Relaxed structures: Fm-3m Pt(111) on P42/n Nb3Si(100)

15 cells of Pt(111) on 2 of Nb3Si(100), with [31-4] along [010]; the film is strained by +4.8% and +0.5% in the plane and −3.2% along its normal. The learned potential PET-MAD placed the film on the substrate, for up to three pairs of terminations. DFT then relaxed up to 6 Å on each side of the interface, with the rest of the substrate held and the rest of the film rigid, and the same atoms of each slab alone.

The interface (Nb72Pt90Si24), relaxed in r2SCAN+rVV10:
186
Lattice="0 10.2065 0 -10.3842 0 0 0 0 40.32" pbc="T T F"
Nb -7.636 2.009 6.59
Nb -2.444 2.009 6.59
Si -6.551 9.774 6.934
Si -1.359 9.774 6.934
Nb -10.3 3.524 7.111
Nb -5.108 3.524 7.111
Nb -7.572 7.163 7.418
Nb -2.38 7.163 7.418
Nb -9.1 9.966 7.637
Nb -3.908 9.966 7.637
Nb -7.609 4.218 8.187
Nb -2.417 4.218 8.187
Nb -10.273 6.196 8.254
Nb -5.081 6.196 8.254
Si -9.007 2.075 8.825
Si -3.814 2.075 8.825
Nb -6.424 1.449 8.896
Nb -1.232 1.449 8.896
Nb -6.392 8.712 9.339
Nb -1.199 8.712 9.339
Si -8.942 8.094 9.434
Si -3.75 8.094 9.434
Nb -10.221 4.125 10.006
Nb -5.029 4.125 10.006
Nb -7.628 5.949 10.135
Nb -2.436 5.949 10.135
Nb -9.171 0.168 10.583
Nb -3.979 0.168 10.583
Nb -7.724 2.913 11.074
Nb -2.532 2.913 11.074
Si -6.626 0.296 11.235
Si -1.434 0.296 11.235
Nb -10.308 7.037 11.347
Nb -5.116 7.037 11.347
Si -6.336 4.817 12.146
Si -1.144 4.817 12.146
Nb -7.863 8.266 12.064
Nb -2.671 8.266 12.064
Nb -5.267 2.181 12.305
Nb -0.075 2.181 12.305
Nb -8.965 4.937 12.755
Nb -3.773 4.937 12.755
Nb -5.364 9.342 13.255
Nb -0.172 9.342 13.255
Nb -7.961 0.99 13.38
Nb -2.768 0.99 13.38
Si -9.241 7.202 13.958
Si -4.048 7.202 13.958
Nb -6.612 6.593 14.079
Nb -1.42 6.593 14.079
Nb -6.612 3.614 14.411
Nb -1.42 3.614 14.411
Si -9.241 3.005 14.531
Si -4.048 3.005 14.531
Nb -7.961 9.217 15.109
Nb -2.768 9.217 15.109
Nb -5.364 0.865 15.234
Nb -0.172 0.865 15.234
Nb -8.965 5.269 15.734
Nb -3.773 5.269 15.734
Nb -5.253 8.007 16.18
Nb -0.077 8.022 16.187
Si -6.343 5.412 16.312
Si -1.167 5.396 16.324
Nb -7.854 1.896 16.397
Nb -2.653 1.944 16.426
Nb -10.336 3.173 17.13
Nb -5.096 3.211 17.148
Si -6.64 9.848 17.286
Si -1.44 9.906 17.289
Nb -7.706 7.302 17.46
Nb -2.506 7.289 17.48
Nb -9.194 10.015 17.895
Nb -3.975 10.021 17.899
Nb -7.644 4.294 18.294
Nb -2.402 4.307 18.401
Nb -10.192 6.06 18.393
Nb -5.034 6.09 18.41
Si -8.925 2.133 18.938
Si -3.691 2.178 19.023
Nb -6.337 1.47 19.066
Nb -1.166 1.46 19.244
Si -3.792 8.116 19.685
Si -8.976 8.181 19.697
Nb -1.226 8.739 19.657
Nb -6.491 8.779 19.747
Nb -10.297 4.013 20.265
Nb -5.009 4.132 20.272
Nb -7.588 6.024 20.43
Nb -2.425 5.987 20.493
Nb -3.911 0.269 20.711
Nb -9.101 0.407 20.836
Nb -7.641 3.134 20.931
Pt -10.204 6.647 21.037
Pt -5.09 6.76 21.128
Nb -2.627 2.939 21.397
Si -6.49 0.609 21.579
Si -1.393 0.289 21.655
Pt -2.724 8.209 22.091
Pt -0.255 2.223 22.315
Pt -5.145 2.318 22.397
Pt -0.063 8.83 22.524
Pt -8.952 4.816 22.612
Pt -1.154 4.952 22.603
Pt -6.334 4.676 22.676
Pt -3.736 4.931 22.675
Pt -5.261 9.069 22.723
Pt -7.312 7.097 22.823
Pt -7.951 9.549 22.949
Pt -3.156 0.684 23.121
Pt -8.071 1.959 23.094
Pt -2.849 6.776 24.6
Pt -1.417 1.417 24.946
Pt -9.723 3.297 24.869
Pt -2.18 4.066 24.894
Pt -0.157 6.022 24.872
Pt -6.313 0.083 25.022
Pt -9.242 0.513 25.037
Pt -4.217 2.186 25.007
Pt -4.919 4.914 25.022
Pt -7.753 5.488 25.017
Pt -5.686 7.507 24.995
Pt -8.671 8.05 24.996
Pt -0.975 8.771 24.957
Pt -6.832 2.904 25.091
Pt -3.655 9.34 25.073
Pt -0.599 4.485 27.144
Pt -1.37 7.198 27.125
Pt -4.754 0.471 27.188
Pt -7.534 1.161 27.165
Pt -10.291 1.799 27.173
Pt -2.652 2.516 27.183
Pt -5.381 3.23 27.242
Pt -8.247 3.861 27.178
Pt -3.324 5.245 27.15
Pt -6.175 5.921 27.21
Pt -9.007 6.546 27.201
Pt -4.097 7.868 27.206
Pt -6.921 8.628 27.16
Pt -9.707 9.249 27.211
Pt -2.035 9.983 27.17
Pt -0.423 0.234 29.352
Pt -3.192 0.915 29.352
Pt -5.961 1.595 29.352
Pt -8.73 2.276 29.352
Pt -1.115 2.956 29.352
Pt -3.884 3.637 29.352
Pt -6.653 4.317 29.352
Pt -9.422 4.997 29.352
Pt -1.807 5.678 29.352
Pt -4.577 6.358 29.352
Pt -7.346 7.039 29.352
Pt -10.115 7.719 29.352
Pt -2.5 8.4 29.352
Pt -5.269 9.08 29.352
Pt -8.038 9.761 29.352
Pt -6.446 0.017 31.524
Pt -9.215 0.698 31.524
Pt -1.6 1.378 31.524
Pt -4.369 2.058 31.524
Pt -7.138 2.739 31.524
Pt -9.908 3.419 31.524
Pt -2.292 4.1 31.524
Pt -5.062 4.78 31.524
Pt -7.831 5.461 31.524
Pt -0.215 6.141 31.524
Pt -2.985 6.822 31.524
Pt -5.754 7.502 31.524
Pt -8.523 8.182 31.524
Pt -0.908 8.863 31.524
Pt -3.677 9.543 31.524
Pt -4.855 0.48 33.735
Pt -7.624 1.16 33.735
Pt -0.009 1.841 33.735
Pt -2.778 2.521 33.735
Pt -5.547 3.202 33.735
Pt -8.316 3.882 33.735
Pt -0.701 4.562 33.735
Pt -3.47 5.243 33.735
Pt -6.239 5.923 33.735
Pt -9.008 6.604 33.735
Pt -1.393 7.284 33.735
Pt -4.162 7.965 33.735
Pt -6.932 8.645 33.735
Pt -9.701 9.325 33.735
Pt -2.086 10.006 33.735

The strained slab of Fm-3m Pt(111) alone (Pt90), relaxed in r2SCAN+rVV10:
90
Lattice="0 10.2065 0 -10.3842 0 0 0 0 24" pbc="T T F"
Pt -0.328 0.181 6.559
Pt -3.096 0.861 6.559
Pt -5.865 1.542 6.559
Pt -8.635 2.222 6.56
Pt -1.022 2.903 6.559
Pt -3.792 3.582 6.558
Pt -6.558 4.264 6.559
Pt -9.33 4.943 6.559
Pt -1.714 5.625 6.559
Pt -4.483 6.304 6.559
Pt -7.253 6.985 6.559
Pt -10.021 7.666 6.559
Pt -2.407 8.346 6.559
Pt -5.175 9.026 6.559
Pt -7.943 9.707 6.559
Pt -9.153 0.661 8.773
Pt -1.537 1.343 8.773
Pt -4.305 2.024 8.773
Pt -7.076 2.703 8.773
Pt -9.845 3.383 8.773
Pt -2.23 4.065 8.773
Pt -4.998 4.745 8.774
Pt -7.769 5.424 8.772
Pt -0.154 6.106 8.773
Pt -2.923 6.787 8.773
Pt -5.692 7.466 8.773
Pt -8.461 8.146 8.773
Pt -0.846 8.827 8.773
Pt -3.615 9.509 8.773
Pt -6.384 10.188 8.773
Pt -4.802 0.448 10.931
Pt -7.571 1.128 10.932
Pt -10.34 1.808 10.932
Pt -2.724 2.489 10.932
Pt -5.494 3.169 10.931
Pt -8.263 3.849 10.931
Pt -0.648 4.53 10.932
Pt -3.417 5.211 10.931
Pt -6.187 5.891 10.931
Pt -8.956 6.571 10.931
Pt -1.341 7.252 10.932
Pt -4.11 7.933 10.931
Pt -6.879 8.613 10.931
Pt -9.648 9.293 10.931
Pt -2.033 9.974 10.931
Pt -0.448 0.235 13.089
Pt -3.217 0.916 13.089
Pt -5.986 1.596 13.089
Pt -8.755 2.276 13.089
Pt -1.14 2.957 13.089
Pt -3.909 3.637 13.089
Pt -6.678 4.318 13.089
Pt -9.447 4.998 13.089
Pt -1.832 5.679 13.089
Pt -4.601 6.359 13.089
Pt -7.37 7.04 13.089
Pt -10.139 7.72 13.089
Pt -2.524 8.4 13.089
Pt -5.293 9.081 13.089
Pt -8.063 9.761 13.089
Pt -6.471 0.018 15.261
Pt -9.24 0.698 15.261
Pt -1.625 1.379 15.261
Pt -4.394 2.059 15.261
Pt -7.163 2.74 15.261
Pt -9.932 3.42 15.261
Pt -2.317 4.101 15.261
Pt -5.086 4.781 15.261
Pt -7.855 5.461 15.261
Pt -0.24 6.142 15.261
Pt -3.009 6.822 15.261
Pt -5.779 7.503 15.261
Pt -8.548 8.183 15.261
Pt -0.932 8.864 15.261
Pt -3.702 9.544 15.261
Pt -4.879 0.481 17.472
Pt -7.649 1.161 17.472
Pt -0.033 1.841 17.472
Pt -2.803 2.522 17.472
Pt -5.572 3.202 17.472
Pt -8.341 3.883 17.472
Pt -0.726 4.563 17.472
Pt -3.495 5.244 17.472
Pt -6.264 5.924 17.472
Pt -9.033 6.604 17.472
Pt -1.418 7.285 17.472
Pt -4.187 7.965 17.472
Pt -6.956 8.646 17.472
Pt -9.725 9.326 17.472
Pt -2.11 10.007 17.472

The interface (Nb72Pt90Si24), relaxed in r2SCAN+rVV10:
186
Lattice="0 10.2065 0 -10.3842 0 0 0 0 40.32" pbc="T T F"
Nb -8.978 5.128 6.631
Nb -3.786 5.128 6.631
Si -6.375 5.225 6.89
Si -1.183 5.225 6.89
Nb -7.689 2.365 7.347
Nb -2.497 2.365 7.347
Nb -10.309 7.729 7.36
Nb -5.117 7.729 7.36
Si -6.549 9.987 7.719
Si -1.357 9.987 7.719
Nb -10.25 3.151 7.941
Nb -5.058 3.151 7.941
Nb -7.719 7.219 8.113
Nb -2.527 7.219 8.113
Nb -9.116 10.125 8.458
Nb -3.924 10.125 8.458
Nb -7.646 4.259 9.138
Nb -2.454 4.259 9.138
Nb -10.281 5.968 9.215
Nb -5.088 5.968 9.215
Nb -6.343 1.455 9.831
Nb -1.151 1.455 9.831
Si -8.898 2.072 9.794
Si -3.706 2.072 9.794
Nb -6.452 8.748 10.122
Nb -1.26 8.748 10.122
Si -9.047 8.114 10.182
Si -3.855 8.114 10.182
Nb -10.22 4.066 10.908
Nb -5.028 4.066 10.908
Nb -7.657 6.013 11.04
Nb -2.465 6.013 11.04
Nb -9.197 0.131 11.48
Nb -4.005 0.131 11.48
Nb -7.713 2.922 11.967
Nb -2.521 2.922 11.967
Si -6.645 0.287 12.126
Si -1.452 0.287 12.126
Nb -10.309 7.043 12.208
Nb -5.117 7.043 12.208
Nb -7.863 8.266 12.949
Nb -2.671 8.266 12.949
Si -6.336 4.817 13.032
Si -1.144 4.817 13.032
Nb -5.267 2.181 13.19
Nb -0.075 2.181 13.19
Nb -8.965 4.937 13.641
Nb -3.773 4.937 13.641
Nb -5.364 9.342 14.141
Nb -0.172 9.342 14.141
Nb -7.961 0.99 14.266
Nb -2.768 0.99 14.266
Si -9.241 7.202 14.844
Si -4.048 7.202 14.844
Nb -6.612 6.593 14.964
Nb -1.42 6.593 14.964
Nb -6.612 3.614 15.296
Nb -1.42 3.614 15.296
Si -9.241 3.005 15.417
Si -4.048 3.005 15.417
Nb -7.944 9.216 16.004
Nb -2.753 9.214 16.004
Nb -5.338 0.853 16.121
Nb -0.15 0.857 16.125
Nb -8.931 5.269 16.62
Nb -3.746 5.27 16.619
Nb -5.292 8.039 17.067
Nb -0.097 8.022 17.078
Si -6.299 5.396 17.204
Si -1.106 5.395 17.2
Nb -7.833 1.938 17.298
Nb -2.66 1.908 17.304
Nb -10.273 3.096 18.085
Nb -5.112 3.086 18.096
Si -6.615 9.986 18.162
Si -1.429 9.963 18.162
Nb -7.742 7.282 18.327
Nb -2.558 7.263 18.322
Nb -9.208 10.009 18.702
Nb -4.04 9.968 18.753
Nb -2.406 4.202 19.09
Nb -7.577 4.271 19.148
Nb -10.19 6.064 19.308
Nb -5.012 6.11 19.311
Si -3.603 2 19.927
Si -8.714 2.094 19.914
Nb -6.162 1.29 20.434
Nb -0.824 1.254 20.385
Nb -6.523 8.727 20.391
Nb -1.353 8.672 20.375
Si -9.082 8.288 20.638
Si -3.939 8.261 20.726
Nb -5.13 4.011 20.989
Nb -10.227 4.061 21.07
Nb -2.564 5.936 21.201
Nb -7.639 6.066 21.248
Pt -3.176 0.24 21.513
Pt -8.66 0.326 21.487
Pt -2.342 3.107 21.627
Pt -7.639 3.261 21.817
Pt -0.092 6.925 21.982
Pt -5.223 6.745 22.13
Pt -5.573 9.78 22.614
Pt -4.834 2.104 22.722
Pt -0.682 9.808 22.701
Pt -10.193 2.173 22.834
Pt -2.723 7.948 22.828
Pt -7.828 8.265 22.789
Pt -3.915 4.621 23.187
Pt -8.915 5.149 23.219
Pt -1.231 4.845 23.288
Pt -3.832 0.389 24.809
Pt -4.678 8.025 24.817
Pt -8.527 1.589 24.908
Pt -9.427 9.171 24.86
Pt -0.944 1.063 25.042
Pt -2.935 2.969 24.963
Pt -10.265 6.519 25.032
Pt -7.469 6.997 25.028
Pt -6.743 9.784 24.954
Pt -5.848 2.275 25.056
Pt -7.658 4.196 25.141
Pt -5.307 5.38 25.124
Pt -2.652 6.158 25.067
Pt -1.742 8.733 25.081
Pt -0.013 3.593 25.179
Pt -8.167 0.063 27.206
Pt -5.383 0.739 27.213
Pt -2.64 1.495 27.203
Pt -4.639 3.548 27.167
Pt -1.921 4.263 27.154
Pt -8.94 7.612 27.207
Pt -6.137 8.258 27.191
Pt -3.393 9.026 27.19
Pt -10.181 2.121 27.31
Pt -7.403 2.734 27.275
Pt -9.525 4.915 27.265
Pt -6.808 5.57 27.299
Pt -4.056 6.344 27.29
Pt -1.306 6.989 27.257
Pt -0.54 9.676 27.269
Pt -9.76 0.587 29.407
Pt -6.991 1.268 29.407
Pt -4.222 1.948 29.407
Pt -1.453 2.628 29.407
Pt -9.068 3.309 29.407
Pt -6.299 3.989 29.407
Pt -3.53 4.67 29.407
Pt -0.761 5.35 29.407
Pt -8.376 6.031 29.407
Pt -5.607 6.711 29.407
Pt -2.838 7.391 29.407
Pt -0.069 8.072 29.407
Pt -7.684 8.752 29.407
Pt -4.915 9.433 29.407
Pt -2.145 10.113 29.407
Pt -3.737 0.37 31.579
Pt -0.968 1.05 31.579
Pt -8.583 1.731 31.579
Pt -5.814 2.411 31.579
Pt -3.045 3.092 31.579
Pt -0.276 3.772 31.579
Pt -7.891 4.452 31.579
Pt -5.122 5.133 31.579
Pt -2.353 5.813 31.579
Pt -9.968 6.494 31.579
Pt -7.199 7.174 31.579
Pt -4.429 7.855 31.579
Pt -1.66 8.535 31.579
Pt -9.275 9.216 31.579
Pt -6.506 9.896 31.579
Pt -8.098 0.152 33.791
Pt -5.329 0.833 33.791
Pt -2.559 1.513 33.791
Pt -10.175 2.193 33.791
Pt -7.405 2.874 33.791
Pt -4.636 3.554 33.791
Pt -1.867 4.235 33.791
Pt -9.482 4.915 33.791
Pt -6.713 5.596 33.791
Pt -3.944 6.276 33.791
Pt -1.175 6.956 33.791
Pt -8.79 7.637 33.791
Pt -6.021 8.317 33.791
Pt -3.252 8.998 33.791
Pt -0.483 9.678 33.791

The interface (Nb72Pt90Si24), relaxed in r2SCAN+rVV10:
186
Lattice="0 10.2065 0 -10.3842 0 0 0 0 40.32" pbc="T T F"
Nb -5.397 9.158 6.708
Nb -0.205 9.158 6.708
Nb -7.88 1.026 6.806
Nb -2.688 1.026 6.806
Si -9.013 7.131 7.058
Si -3.821 7.131 7.058
Nb -6.378 6.682 7.256
Nb -1.186 6.682 7.256
Si -9.329 3.021 7.582
Si -4.137 3.021 7.582
Nb -6.716 3.577 7.739
Nb -1.524 3.577 7.739
Nb -7.935 9.243 8.276
Nb -2.743 9.243 8.276
Nb -5.326 0.808 8.399
Nb -0.134 0.808 8.399
Nb -8.963 5.234 8.804
Nb -3.771 5.234 8.804
Nb -5.237 7.991 9.354
Nb -0.045 7.991 9.354
Si -6.326 5.416 9.475
Si -1.134 5.416 9.475
Nb -7.862 1.947 9.572
Nb -2.67 1.947 9.572
Nb -10.318 3.165 10.3
Nb -5.126 3.165 10.3
Si -6.618 9.918 10.413
Si -1.426 9.918 10.413
Nb -7.72 7.284 10.537
Nb -2.528 7.284 10.537
Nb -9.185 10.045 11.013
Nb -3.993 10.045 11.013
Nb -7.622 4.248 11.47
Nb -2.43 4.248 11.47
Nb -10.212 6.093 11.617
Nb -5.02 6.093 11.617
Si -8.932 2.099 12.195
Si -3.74 2.099 12.195
Nb -6.369 1.49 12.315
Nb -1.176 1.49 12.315
Nb -6.369 8.717 12.647
Nb -1.176 8.717 12.647
Si -8.932 8.108 12.768
Si -3.74 8.108 12.768
Nb -10.212 4.114 13.346
Nb -5.02 4.114 13.346
Nb -7.616 5.968 13.471
Nb -2.424 5.968 13.471
Nb -9.208 0.166 13.971
Nb -4.016 0.166 13.971
Nb -7.713 2.922 14.421
Nb -2.521 2.922 14.421
Si -6.645 0.287 14.58
Si -1.452 0.287 14.58
Nb -10.309 7.043 14.662
Nb -5.117 7.043 14.662
Nb -7.863 8.266 15.403
Nb -2.671 8.266 15.403
Si -6.336 4.817 15.486
Si -1.144 4.817 15.486
Nb -5.267 2.181 15.644
Nb -0.075 2.181 15.644
Nb -3.789 4.913 16.099
Nb -8.971 4.893 16.153
Nb -0.173 9.332 16.602
Nb -5.386 9.354 16.585
Nb -2.793 0.935 16.721
Nb -7.967 1.017 16.711
Si -4.1 7.231 17.217
Nb -1.456 6.602 17.373
Si -9.213 7.195 17.357
Nb -6.621 6.565 17.48
Nb -6.603 3.631 17.805
Nb -1.437 3.558 17.766
Si -4.049 2.958 17.862
Si -9.245 2.926 17.95
Nb -7.995 9.325 18.411
Nb -2.817 9.152 18.527
Nb -5.373 0.818 18.613
Nb -0.203 0.799 18.678
Nb -3.897 5.362 18.907
Nb -8.976 5.18 19.048
Nb -5.251 7.984 19.513
Nb -0.133 8.063 19.475
Si -1.151 5.423 19.56
Nb -2.695 1.711 19.752
Nb -7.806 2.027 19.949
Si -6.476 5.334 19.904
Nb -7.956 7.444 20.339
Nb -5.079 3.101 20.378
Nb -0.032 3.076 20.477
Si -6.743 9.809 20.564
Si -1.626 9.761 20.732
Nb -2.569 7.209 20.784
Pt -2.623 4.123 20.924
Nb -9.339 10.171 21.337
Nb -4.27 0.073 21.434
Pt -10.204 5.921 21.426
Pt -4.761 5.782 21.542
Pt -7.594 5.565 22.232
Pt -6.628 3.138 22.34
Pt -5.786 8.136 22.328
Pt -1.307 1.151 22.368
Pt -0.606 8.379 22.42
Pt -9.085 2.23 22.565
Pt -3.914 2.339 22.602
Pt -6.791 0.509 22.674
Pt -8.408 8.187 22.807
Pt -0.878 3.736 22.874
Pt -3.166 8.641 22.927
Pt -2.306 5.934 22.981
Pt -8.395 4.192 24.629
Pt -6.465 6.208 24.611
Pt -4.892 0.778 24.691
Pt -9.812 9.639 24.743
Pt -2.157 0.154 24.809
Pt -5.59 3.482 24.767
Pt -7.736 1.56 24.917
Pt -0.122 2.147 24.918
Pt -2.807 2.945 24.904
Pt -9.147 6.833 24.892
Pt -1.482 7.641 24.921
Pt -7.089 9.042 24.913
Pt -3.843 5.54 24.957
Pt -4.526 8.21 24.992
Pt -0.755 5.011 25.074
Pt -0.63 0.573 27.05
Pt -3.411 1.247 27.034
Pt -6.857 4.653 26.977
Pt -2.77 8.771 27.043
Pt -6.143 1.962 27.056
Pt -8.914 2.7 27.065
Pt -1.315 3.32 27.123
Pt -4.121 3.951 27.092
Pt -9.558 5.366 27.118
Pt -2.116 6.071 27.089
Pt -4.927 6.687 27.099
Pt -7.559 7.407 27.058
Pt -10.319 8.088 27.08
Pt -5.532 9.509 27.082
Pt -8.296 10.161 27.075
Pt -6.68 0.392 29.24
Pt -9.449 1.072 29.24
Pt -1.834 1.753 29.24
Pt -4.603 2.433 29.24
Pt -7.373 3.113 29.24
Pt -10.142 3.794 29.24
Pt -2.527 4.474 29.24
Pt -5.296 5.155 29.24
Pt -8.065 5.835 29.24
Pt -0.45 6.516 29.24
Pt -3.219 7.196 29.24
Pt -5.988 7.877 29.24
Pt -8.757 8.557 29.24
Pt -1.142 9.237 29.24
Pt -3.911 9.918 29.24
Pt -2.319 0.174 31.412
Pt -5.088 0.855 31.412
Pt -7.858 1.535 31.412
Pt -0.242 2.216 31.412
Pt -3.012 2.896 31.412
Pt -5.781 3.577 31.412
Pt -8.55 4.257 31.412
Pt -0.935 4.938 31.412
Pt -3.704 5.618 31.412
Pt -6.473 6.298 31.412
Pt -9.242 6.979 31.412
Pt -1.627 7.659 31.412
Pt -4.396 8.34 31.412
Pt -7.165 9.02 31.412
Pt -9.934 9.7 31.412
Pt -0.728 0.637 33.623
Pt -3.497 1.318 33.623
Pt -6.266 1.998 33.623
Pt -9.035 2.678 33.623
Pt -1.42 3.359 33.623
Pt -4.189 4.039 33.623
Pt -6.958 4.72 33.623
Pt -9.728 5.4 33.623
Pt -2.112 6.081 33.623
Pt -4.882 6.761 33.623
Pt -7.651 7.441 33.623
Pt -0.036 8.122 33.623
Pt -2.805 8.802 33.623
Pt -5.574 9.483 33.623
Pt -8.343 10.163 33.623
